Relaxed structures: Fm-3m NbN(100) on P63/m Nb3Te4(10-10)

12 cells of NbN(100) on 3 of Nb3Te4(10-10), with [051] along [0001]; the film is strained by +4.8% and −3.5% in the plane and +0.1% along its normal. The learned potential PET-MAD placed the film on the substrate, for up to three pairs of terminations. DFT then relaxed up to 6 Å on each side of the interface, with the rest of the substrate held and the rest of the film rigid, and the same atoms of each slab alone.

The interface (72 N, 108 Nb and 48 Te atoms), relaxed in r2SCAN+rVV10:
228
Lattice="-10.9446 0 0 -3.6482 -10.7519 0 0 0 44.8" pbc="T T F"
Te -11.854 -8.761 7.257
Te -8.206 -8.761 7.257
Te -4.557 -8.761 7.257
Te -10.031 -5.461 7.573
Te -6.383 -5.461 7.573
Te -2.735 -5.461 7.573
Te -10.032 -1.452 7.76
Te -6.384 -1.452 7.76
Te -2.735 -1.452 7.76
Nb -11.856 -3.443 8.493
Nb -8.208 -3.443 8.493
Nb -4.559 -3.443 8.493
Nb -13.68 -9.395 9.225
Nb -10.032 -9.395 9.225
Nb -6.384 -9.395 9.225
Nb -11.857 -6.931 9.338
Nb -8.209 -6.931 9.338
Nb -4.561 -6.931 9.338
Nb -10.034 -2.319 10.453
Nb -6.386 -2.319 10.453
Nb -2.738 -2.319 10.453
Te -8.207 -0.108 10.893
Te -4.559 -0.108 10.893
Te -0.911 -0.108 10.893
Te -11.859 -4.38 11.051
Te -8.211 -4.38 11.051
Te -4.563 -4.38 11.051
Te -10.032 -7.598 11.339
Te -6.383 -7.598 11.339
Te -2.735 -7.598 11.339
Nb -13.681 -10.085 13.038
Nb -10.033 -10.085 13.038
Nb -6.384 -10.085 13.038
Te -10.033 -2.099 13.379
Te -6.384 -2.099 13.379
Te -2.736 -2.099 13.379
Te -11.857 -8.653 14.582
Te -8.208 -8.653 14.582
Te -4.56 -8.653 14.582
Nb -8.208 -0.667 14.923
Nb -4.56 -0.667 14.923
Nb -0.912 -0.667 14.923
Te -11.857 -3.217 16.517
Te -8.208 -3.217 16.517
Te -4.56 -3.217 16.517
Te -10.033 -6.494 17.119
Te -6.384 -6.494 17.119
Te -2.736 -6.494 17.119
Te -10.033 0 17.084
Te -6.384 0 17.084
Te -2.736 0 17.084
Nb -11.857 -8.547 17.587
Nb -8.208 -8.547 17.587
Nb -4.56 -8.547 17.587
Nb -10.033 -3.838 18.53
Nb -6.384 -3.838 18.53
Nb -2.736 -3.838 18.53
Nb -8.208 -1.538 18.742
Nb -4.56 -1.538 18.742
Nb -0.912 -1.538 18.742
Nb -10.039 -7.588 19.691
Nb -6.4 -7.561 19.705
Nb -2.705 -7.584 19.686
Te -11.845 -9.628 20.183
Te -8.21 -9.609 20.187
Te -4.561 -9.595 20.183
Te -11.835 -5.386 20.208
Te -8.257 -5.377 20.23
Te -4.535 -5.406 20.173
Te -10.036 -2.131 20.731
Te -6.367 -2.141 20.735
Te -2.75 -2.133 20.729
Nb -6.338 -4.716 22.273
Nb -2.715 -4.684 22.297
Nb -10.131 -4.627 22.431
Te -6.415 -7.481 22.821
Te -2.669 -7.513 22.857
Te -10.066 -7.384 23.029
Te -8.154 -3.111 23.67
Te -1.007 -2.93 23.67
Te -4.598 -3.251 23.786
Nb -4.532 -6.048 24.222
Nb -8.126 -5.806 24.263
Nb -11.998 -5.704 24.28
N -9.013 -10.304 26.248
N -4.21 -6.569 26.244
N -13.199 -9.468 26.262
N -6.512 -8.715 26.282
N -8.304 -5.847 26.349
N -12.569 -5.037 26.329
N -10.168 -3.022 26.393
N -3.41 -2.157 26.418
N -1.097 -0.428 26.44
N -10.833 -7.583 26.491
Nb -13.112 -7.341 26.493
Nb -6.334 -6.64 26.542
Nb -3.912 -4.186 26.543
Nb -8.139 -3.484 26.546
N -7.776 -1.278 26.492
Nb -11.091 -9.83 26.629
Nb -4.375 -8.953 26.564
Nb -8.672 -8.23 26.582
Nb -10.35 -5.247 26.599
N -6.004 -3.903 26.605
Nb -1.282 -2.81 26.563
Nb -5.581 -1.699 26.6
Nb -3.232 -0.052 26.608
Nb -9.943 -0.788 26.651
Nb -4.145 -6.774 28.467
Nb -1.73 -4.808 28.497
Nb -9.067 -10.296 28.604
Nb -13.341 -9.481 28.591
Nb -6.687 -8.519 28.567
Nb -10.791 -7.378 28.601
N -12.952 -7.153 28.64
Nb -8.435 -5.721 28.564
Nb -10.233 -3.155 28.609
Nb -3.579 -2.352 28.597
Nb -7.651 -1.132 28.64
Nb -0.986 -0.327 28.637
N -11.177 -9.637 28.719
N -4.527 -8.888 28.704
N -8.764 -7.999 28.716
N -6.286 -6.255 28.677
N -3.796 -4.608 28.733
Nb -5.85 -3.988 28.675
N -8.037 -3.484 28.731
N -5.637 -1.788 28.74
N -3.213 -0.063 28.664
N -10.585 -5.257 28.792
N -1.407 -2.586 28.769
N -9.83 -0.974 28.763
N -4.122 -6.78 30.747
N -8.981 -10.335 30.809
N -13.262 -9.457 30.804
N -6.567 -8.585 30.796
N -10.821 -7.659 30.825
N -8.369 -5.849 30.792
N -1.694 -4.965 30.799
N -10.204 -3.217 30.844
N -3.5 -2.334 30.833
N -7.755 -1.376 30.849
N -1.079 -0.482 30.841
N -5.966 -4.089 30.876
Nb -11.126 -9.884 30.983
Nb -4.436 -9.004 31
Nb -8.678 -8.131 31.007
Nb -12.954 -7.242 31.001
Nb -6.238 -6.38 31.008
Nb -10.514 -5.482 31.02
Nb -3.831 -4.604 31.015
Nb -8.095 -3.638 30.994
Nb -1.364 -2.746 30.99
Nb -5.618 -1.856 31.005
Nb -9.893 -1.003 31.018
Nb -3.217 -0.118 31.017
N -6.931 -10.391 33.074
Nb -9.059 -9.943 33.074
N -11.187 -9.495 33.074
Nb -13.316 -9.047 33.074
N -4.499 -8.599 33.074
Nb -6.627 -8.151 33.074
N -8.755 -7.703 33.074
Nb -10.883 -7.255 33.074
N -13.011 -6.807 33.074
Nb -4.195 -6.359 33.074
N -6.323 -5.911 33.074
Nb -8.451 -5.463 33.074
N -10.579 -5.015 33.074
Nb -1.763 -4.567 33.074
N -3.891 -4.119 33.074
Nb -6.019 -3.671 33.074
N -8.147 -3.223 33.074
Nb -10.275 -2.775 33.074
N -1.459 -2.327 33.074
Nb -3.587 -1.879 33.074
N -5.715 -1.431 33.074
Nb -7.843 -0.983 33.074
N -9.971 -0.535 33.074
Nb -1.155 -0.087 33.074
N -9.06 -9.932 35.234
N -13.316 -9.036 35.234
N -6.628 -8.14 35.234
N -10.884 -7.244 35.234
N -4.196 -6.348 35.234
N -8.452 -5.452 35.234
N -1.764 -4.556 35.234
N -6.02 -3.66 35.234
N -10.276 -2.764 35.234
N -3.588 -1.868 35.234
N -7.844 -0.972 35.234
N -1.156 -0.076 35.234
Nb -6.931 -10.382 35.411
Nb -11.188 -9.486 35.411
Nb -4.499 -8.589 35.411
Nb -8.756 -7.694 35.411
Nb -13.012 -6.797 35.411
Nb -6.323 -5.901 35.411
Nb -10.58 -5.005 35.411
Nb -3.891 -4.109 35.411
Nb -8.148 -3.213 35.411
Nb -1.459 -2.317 35.411
Nb -5.715 -1.421 35.411
Nb -9.972 -0.525 35.411
Nb -9.051 -9.938 37.335
Nb -13.308 -9.042 37.335
Nb -6.619 -8.146 37.335
Nb -10.876 -7.25 37.335
Nb -4.187 -6.354 37.335
Nb -8.443 -5.458 37.335
Nb -1.755 -4.562 37.335
Nb -6.011 -3.666 37.335
Nb -10.267 -2.77 37.335
Nb -3.579 -1.874 37.335
Nb -7.835 -0.978 37.335
Nb -1.147 -0.082 37.335
N -6.922 -10.385 37.602
N -11.178 -9.489 37.602
N -4.49 -8.593 37.602
N -8.746 -7.697 37.602
N -13.002 -6.801 37.602
N -6.314 -5.905 37.602
N -10.57 -5.009 37.602
N -3.882 -4.113 37.602
N -8.138 -3.217 37.602
N -1.45 -2.321 37.602
N -5.706 -1.425 37.602
N -9.962 -0.529 37.602

The strained slab of Fm-3m NbN(100) alone (72 N and 72 Nb atoms), relaxed in r2SCAN+rVV10:
144
Lattice="-10.9446 0 0 -3.6482 -10.7519 0 0 0 25.6" pbc="T T F"
N -1.837 -4.322 7.042
N -9.124 -9.681 7.128
N -10.964 -7.046 7.099
N -4.258 -6.172 7.102
N -6.063 -3.439 7.149
N -10.3 -2.668 7.129
N -3.674 -1.776 7.143
N -7.951 -0.731 7.122
N -4.878 -10.655 7.211
N -6.691 -8.003 7.232
N -8.511 -5.227 7.181
N -13.396 -8.875 7.273
Nb -7.049 -10.332 7.446
Nb -13.06 -6.444 7.434
Nb -10.667 -4.817 7.429
Nb -3.974 -3.982 7.425
Nb -8.139 -2.957 7.449
Nb -1.508 -2.174 7.448
Nb -5.805 -1.127 7.446
Nb -11.228 -9.239 7.452
Nb -4.56 -8.309 7.468
Nb -8.793 -7.438 7.466
Nb -6.378 -5.654 7.473
Nb -10.082 -0.494 7.459
Nb -9.15 -9.968 9.388
Nb -13.33 -8.836 9.436
Nb -6.608 -7.908 9.448
Nb -10.92 -7.169 9.404
Nb -4.301 -6.371 9.425
Nb -8.552 -5.52 9.427
Nb -1.816 -4.531 9.36
Nb -6.101 -3.573 9.4
Nb -10.243 -2.514 9.425
Nb -3.531 -1.679 9.409
Nb -7.922 -0.985 9.429
N -11.248 -9.445 9.546
N -10.624 -4.844 9.513
N -3.939 -3.995 9.494
N -8.216 -3.247 9.547
N -1.457 -2.346 9.549
Nb -1.303 -0.111 9.451
N -7.01 -10.16 9.553
N -4.545 -8.61 9.555
N -8.795 -7.743 9.559
N -13.07 -6.679 9.57
N -6.391 -5.733 9.616
N -5.729 -1.411 9.559
N -10.044 -0.288 9.558
N -9.143 -9.776 11.624
N -10.947 -7.063 11.642
N -4.259 -6.209 11.648
N -8.531 -5.324 11.648
N -1.843 -4.384 11.604
N -6.091 -3.444 11.637
N -10.325 -2.551 11.637
N -3.634 -1.688 11.645
N -7.893 -0.834 11.648
N -4.868 -10.694 11.656
N -13.396 -8.805 11.658
N -6.693 -7.92 11.661
Nb -7.002 -10.14 11.841
Nb -11.284 -9.284 11.832
Nb -4.597 -8.44 11.829
Nb -8.826 -7.549 11.812
Nb -10.651 -4.764 11.843
Nb -3.982 -3.906 11.838
Nb -8.234 -3.057 11.825
Nb -1.506 -2.172 11.813
Nb -5.748 -1.201 11.842
Nb -10.011 -0.261 11.841
Nb -13.06 -6.539 11.862
Nb -6.381 -5.622 11.86
N -6.905 -10.598 13.903
Nb -9.033 -10.15 13.903
N -11.161 -9.702 13.903
Nb -13.289 -9.254 13.903
N -4.473 -8.806 13.903
Nb -6.601 -8.358 13.903
N -8.729 -7.91 13.903
Nb -10.857 -7.462 13.903
N -12.985 -7.014 13.903
Nb -4.169 -6.566 13.903
N -6.297 -6.118 13.903
Nb -8.425 -5.67 13.903
N -10.553 -5.222 13.903
Nb -1.737 -4.774 13.903
N -3.865 -4.326 13.903
Nb -5.993 -3.878 13.903
N -8.121 -3.43 13.903
Nb -10.249 -2.982 13.903
N -1.433 -2.534 13.903
Nb -3.561 -2.087 13.903
N -5.689 -1.638 13.903
Nb -7.817 -1.19 13.903
N -9.945 -0.743 13.903
Nb -1.129 -0.294 13.903
N -9.034 -10.14 16.062
N -13.29 -9.244 16.062
N -6.602 -8.348 16.062
N -10.858 -7.452 16.062
N -4.17 -6.556 16.062
N -8.426 -5.66 16.062
N -1.738 -4.764 16.062
N -5.994 -3.868 16.062
N -10.25 -2.972 16.062
N -3.562 -2.076 16.062
N -7.818 -1.18 16.062
N -1.129 -0.284 16.062
Nb -6.905 -10.589 16.24
Nb -11.162 -9.693 16.24
Nb -4.473 -8.797 16.24
Nb -8.729 -7.901 16.24
Nb -12.986 -7.005 16.24
Nb -6.297 -6.109 16.24
Nb -10.554 -5.213 16.24
Nb -3.865 -4.317 16.24
Nb -8.121 -3.421 16.24
Nb -1.433 -2.525 16.24
Nb -5.689 -1.629 16.24
Nb -9.945 -0.733 16.24
Nb -9.025 -10.145 18.164
Nb -13.281 -9.249 18.164
Nb -6.593 -8.353 18.164
Nb -10.849 -7.457 18.164
Nb -4.161 -6.561 18.164
Nb -8.417 -5.665 18.164
Nb -1.729 -4.769 18.164
Nb -5.985 -3.873 18.164
Nb -10.241 -2.977 18.164
Nb -3.553 -2.081 18.164
Nb -7.809 -1.185 18.164
Nb -1.121 -0.289 18.164
N -6.896 -10.593 18.431
N -11.152 -9.697 18.431
N -4.464 -8.801 18.431
N -8.72 -7.905 18.431
N -12.976 -7.009 18.431
N -6.288 -6.113 18.431
N -10.544 -5.217 18.431
N -3.856 -4.321 18.431
N -8.112 -3.425 18.431
N -1.423 -2.529 18.431
N -5.68 -1.633 18.431
N -9.936 -0.737 18.431

The interface (72 N, 108 Nb and 48 Te atoms), relaxed in r2SCAN+rVV10:
228
Lattice="-10.9446 0 0 -3.6482 -10.7519 0 0 0 44.8" pbc="T T F"
Nb -10.032 -4.837 7.146
Nb -6.384 -4.837 7.146
Nb -2.736 -4.837 7.146
Te -10.031 -7.513 7.15
Te -6.383 -7.513 7.15
Te -2.734 -7.513 7.15
Te -11.858 -3.182 8.411
Te -8.21 -3.182 8.411
Te -4.562 -3.182 8.411
Nb -11.854 -6.046 8.784
Nb -8.206 -6.046 8.784
Nb -4.558 -6.046 8.784
Te -11.858 -8.616 10.414
Te -8.21 -8.616 10.414
Te -4.562 -8.616 10.414
Te -10.031 -5.38 10.976
Te -6.383 -5.38 10.976
Te -2.735 -5.38 10.976
Te -10.032 -1.142 10.991
Te -6.384 -1.142 10.991
Te -2.736 -1.142 10.991
Nb -11.858 -3.181 11.474
Nb -8.21 -3.181 11.474
Nb -4.562 -3.181 11.474
Nb -13.681 -9.214 12.422
Nb -10.033 -9.214 12.422
Nb -6.384 -9.214 12.422
Nb -11.857 -6.914 12.634
Nb -8.208 -6.914 12.634
Nb -4.56 -6.914 12.634
Nb -10.033 -2.205 13.576
Nb -6.384 -2.205 13.576
Nb -2.736 -2.205 13.576
Te -11.857 -4.258 14.045
Te -8.208 -4.258 14.045
Te -4.56 -4.258 14.045
Te -8.208 0 14.08
Te -4.56 0 14.08
Te -0.912 0 14.08
Te -10.033 -7.535 14.646
Te -6.384 -7.535 14.646
Te -2.736 -7.535 14.646
Nb -13.681 -10.085 16.241
Nb -10.033 -10.085 16.241
Nb -6.384 -10.085 16.241
Te -10.033 -2.099 16.582
Te -6.384 -2.099 16.582
Te -2.736 -2.099 16.582
Te -11.857 -8.653 17.785
Te -8.208 -8.653 17.785
Te -4.56 -8.653 17.785
Nb -8.208 -0.667 18.126
Nb -4.56 -0.667 18.126
Nb -0.912 -0.667 18.126
Te -8.207 -3.233 19.724
Te -11.849 -3.221 19.755
Te -4.564 -3.204 19.766
Te -10.027 -6.445 20.211
Te -6.386 -6.402 20.203
Te -2.743 -6.405 20.192
Te -13.694 -10.682 20.264
Te -10.04 -10.669 20.274
Te -6.364 -10.707 20.278
Nb -4.572 -8.454 20.742
Nb -11.889 -8.457 20.762
Nb -8.171 -8.482 20.753
Nb -10.015 -3.893 21.738
Nb -2.735 -3.872 21.762
Nb -6.412 -3.821 21.768
Nb -8.247 -1.46 21.846
Nb -0.847 -1.492 21.914
Nb -4.568 -1.428 21.888
Nb -6.358 -7.435 22.744
Nb -2.801 -7.384 22.75
Nb -9.992 -7.42 22.765
Te -4.546 -9.438 23.411
Te -8.197 -9.428 23.477
Te -11.889 -9.345 23.485
Te -11.843 -5.356 23.561
Te -8.16 -5.393 23.561
Te -4.564 -5.258 23.567
Te -9.957 -2.16 23.847
Te -2.731 -2.057 23.799
Te -6.426 -1.937 23.796
N -6.083 -10.61 26.396
N -3.539 -8.868 26.435
N -12.151 -7.168 26.431
N -5.513 -6.329 26.414
N -7.249 -3.592 26.45
N -10.225 -9.902 26.493
N -7.869 -7.9 26.486
N -2.949 -4.465 26.535
N -9.06 -0.715 26.549
Nb -8.165 -10.066 26.622
Nb -12.245 -9.281 26.618
Nb -3.394 -6.745 26.647
Nb -7.607 -5.61 26.593
N -9.731 -5.278 26.562
Nb -11.858 -5.097 26.604
Nb -5.031 -4.223 26.614
N -11.571 -2.534 26.574
N -4.757 -1.802 26.587
Nb -6.871 -1.552 26.633
Nb -5.734 -8.479 26.65
Nb -9.992 -7.628 26.66
Nb -9.478 -2.901 26.659
Nb -2.658 -1.989 26.665
Nb -0.306 -0.191 26.68
Nb -3.616 -9.046 28.641
Nb -5.39 -6.134 28.629
Nb -7.214 -3.456 28.644
Nb -2.323 -0.069 28.645
Nb -10.184 -9.703 28.674
N -12.395 -9.325 28.744
Nb -7.896 -8.188 28.662
Nb -12.078 -6.977 28.657
N -7.578 -5.764 28.736
Nb -9.782 -5.441 28.689
Nb -3.064 -4.566 28.692
Nb -11.413 -2.634 28.685
Nb -4.93 -1.801 28.701
Nb -9.07 -1.004 28.654
N -8.097 -10.392 28.79
N -5.72 -8.469 28.76
N -9.978 -7.55 28.803
N -3.307 -6.811 28.763
N -11.847 -4.755 28.811
N -5.141 -3.946 28.805
N -9.336 -3.221 28.85
N -2.697 -2.276 28.818
N -6.981 -1.18 28.829
N -0.196 -0.468 28.846
N -6.047 -10.634 30.883
N -10.293 -9.751 30.912
N -3.606 -8.86 30.894
N -7.878 -7.937 30.891
N -12.137 -7.03 30.89
N -5.439 -6.152 30.882
N -9.689 -5.268 30.928
N -2.999 -4.373 30.925
N -7.252 -3.462 30.903
N -11.512 -2.559 30.923
N -4.825 -1.674 30.93
N -9.098 -0.765 30.912
Nb -3.315 -6.617 31.049
Nb -8.153 -10.163 31.068
Nb -12.406 -9.25 31.071
Nb -5.751 -8.362 31.07
Nb -10.026 -7.486 31.078
Nb -7.548 -5.677 31.064
Nb -11.822 -4.758 31.086
Nb -5.125 -3.894 31.079
Nb -9.377 -2.999 31.06
Nb -2.694 -2.104 31.069
Nb -6.982 -1.202 31.083
Nb -0.287 -0.293 31.091
N -8.1 -10.601 33.148
Nb -10.228 -10.153 33.148
N -12.356 -9.705 33.148
Nb -3.539 -9.257 33.148
N -5.668 -8.809 33.148
Nb -7.796 -8.361 33.148
N -9.924 -7.913 33.148
Nb -12.052 -7.465 33.148
N -3.235 -7.017 33.148
Nb -5.364 -6.569 33.148
N -7.492 -6.121 33.148
Nb -9.62 -5.673 33.148
N -11.748 -5.225 33.148
Nb -2.931 -4.777 33.148
N -5.059 -4.329 33.148
Nb -7.188 -3.881 33.148
N -9.316 -3.433 33.148
Nb -11.444 -2.985 33.148
N -2.627 -2.537 33.148
Nb -4.755 -2.089 33.148
N -6.884 -1.641 33.148
Nb -9.012 -1.193 33.148
N -11.14 -0.745 33.148
Nb -2.323 -0.297 33.148
N -10.229 -10.142 35.307
N -3.54 -9.246 35.307
N -7.796 -8.35 35.307
N -12.053 -7.454 35.307
N -5.364 -6.558 35.307
N -9.62 -5.662 35.307
N -2.932 -4.766 35.307
N -7.188 -3.87 35.307
N -11.445 -2.974 35.307
N -4.756 -2.078 35.307
N -9.012 -1.182 35.307
N -2.324 -0.286 35.307
Nb -8.1 -10.591 35.485
Nb -12.356 -9.695 35.485
Nb -5.668 -8.799 35.485
Nb -9.924 -7.903 35.485
Nb -3.236 -7.007 35.485
Nb -7.492 -6.111 35.485
Nb -11.748 -5.215 35.485
Nb -5.06 -4.319 35.485
Nb -9.316 -3.423 35.485
Nb -2.628 -2.527 35.485
Nb -6.884 -1.631 35.485
Nb -11.14 -0.736 35.485
Nb -10.22 -10.148 37.409
Nb -3.531 -9.252 37.409
Nb -7.788 -8.356 37.409
Nb -12.044 -7.46 37.409
Nb -5.356 -6.564 37.409
Nb -9.612 -5.668 37.409
Nb -2.923 -4.772 37.409
Nb -7.18 -3.876 37.409
Nb -11.436 -2.98 37.409
Nb -4.748 -2.084 37.409
Nb -9.004 -1.188 37.409
Nb -2.315 -0.292 37.409
N -8.09 -10.595 37.676
N -12.347 -9.699 37.676
N -5.658 -8.803 37.676
N -9.914 -7.907 37.676
N -3.226 -7.011 37.676
N -7.482 -6.115 37.676
N -11.739 -5.219 37.676
N -5.05 -4.323 37.676
N -9.306 -3.427 37.676
N -2.618 -2.531 37.676
N -6.874 -1.635 37.676
N -11.13 -0.739 37.676
